Y6Sb3Te2Se (C2/m)

This crystal was built from Y2SbTe (P4/mmm; itself a constructed crystal) by replacing 33.3% of the Te by Se in an ordered pattern.

r2SCAN: meta-GGA DFT (our DFT code), gave the structure
HSE06: hybrid DFT (our DFT code), relaxed for itself
PBEsol: plane-wave DFT (our DFT code), relaxed for itself

Computing times, on virtual CPUs of a shared AMD EPYC server
Method | k-points | One run
r2SCAN (our DFT code) | 6×6×4 | 69 s on 2 CPUs
r2SCAN (VASP) | 6×6×4 | not given
PBEsol (our DFT code) | 6×6×4 | 84 s on 1 CPU
LAK (VASP) | 6×6×4 | not given
OFR2 (VASP) | 6×6×4 | not given
HSE06 (our DFT code) | 6×6×4 | 77 s on 12 CPUs
One run is the wall time to compute the 12-atom cell from scratch, at fixed geometry with those k-points, plus any analysis of its bands, orbitals and charges, which differs between methods.

HSE06 tends to make a metal's bands too wide and its moments too large, so a GGA is often nearer to measurement. The density of states is a broadened average over interpolated bands, and can be 20% or more from the value at the Fermi level itself.

The crystal is monoclinic (C2/m). Its primitive cell in extended XYZ format, in Å:
12
Lattice="4.3264 -4.3264 0 -4.3318 -0.0054 -6.1152 4.3386 4.3386 -6.1161" pbc="T T T"
Y 0.115 -4.212 -6.114
Y 0 0 -6.116
Y 4.213 -0.114 -6.117
Y 2.165 -2.161 -3.173
Y 2.162 -2.164 -9.058
Y 2.17 2.17 -9.174
Sb 4.333 0.007 -9.174
Sb 0.001 0.001 -3.062
Sb -0.001 -0.001 -9.169
Se 2.164 -2.163 -6.116
Te 2.204 2.204 -6.077
Te 6.467 2.141 -6.155

Formation energy (eV/atom): r2SCAN gives −1.593, HSE06 gives −1.579, PBEsol gives −1.404
Volume per atom (Å³): r2SCAN gives 28.70, HSE06 gives 28.36, PBEsol gives 27.52
Bulk modulus (GPa): PBEsol gives 70
Density of states within 0.4 eV of E_F (states/eV per atom): r2SCAN gives 0.38, HSE06 gives 0.33, PBEsol gives 0.38
Shear modulus (GPa): PBEsol gives 39
Debye temperature from elasticity (K): PBEsol gives 273

It has no band gap in r2SCAN, and the states at the Fermi level are mainly Y d. It has none in HSE06 either.

At 0 K, r2SCAN finds no imaginary vibration at the zone centre.